Computed properties of SnZn2PSb (P4mm)

SnZn2PSb was modelled from PbZn2PAs (P4mm; itself a randomly generated crystal) by replacing Pb by Hg, then replacing As by Sb, then replacing Hg by Sn.

Method
The geometry is from PBE (VASP, 500 eV cutoff) under symmetry constraints. Values from the machine-learned potential PET-OMat-S follow a separate relaxation.

Computing times, on virtual CPUs of a shared server
Method | k-points | One run
PBE (VASP) | 10×10×5 | 97 s on 1 CPU
PET-OMat-S | n/a | under 1 s on 1 CPU
One run is the wall time to compute the 5-atom cell from scratch, at fixed geometry with those k-points, plus any analysis of its bands, orbitals and charges, which differs between methods.

A machine-learned potential finds that this structure, once disturbed, distorts and gains at least 105 meV per atom. The density of states is a broadened average over interpolated bands, and can be 20% or more from the value at the Fermi level itself. The formation energy's elemental references include orthorhombic P.

Structure
data_SnZn2PSb
_symmetry_space_group_name_H-M 'P4mm'
_symmetry_Int_Tables_number 99
_cell_length_a 4.093
_cell_length_b 4.093
_cell_length_c 7.526
_cell_angle_alpha 90
_cell_angle_beta 90
_cell_angle_gamma 90
loop_
_atom_site_label
_atom_site_fract_x
_atom_site_fract_y
_atom_site_fract_z
P1 0 0 0.8154
Zn1 0 0.5 0.5966
Sb1 0.5 0.5 0.36
Sn1 0.5 0.5 0.9317

Stability
At 0 K, PET-OMat-S finds almost no stiffness against one strain. In PBE it is unstable against its elements.

Properties
Method | Formation energy (eV/atom) | Volume per atom (Å³) | Density of states at E_F (states/eV per atom)
PBE | 0.111 | 25.21 | 0.33
PET-OMat-S | 0.096 | 25.08 | n/a

It has no band gap in PBE. Local-orbital LDA in the program SIESTA disagrees on the volume per atom, giving 23.10 Å³.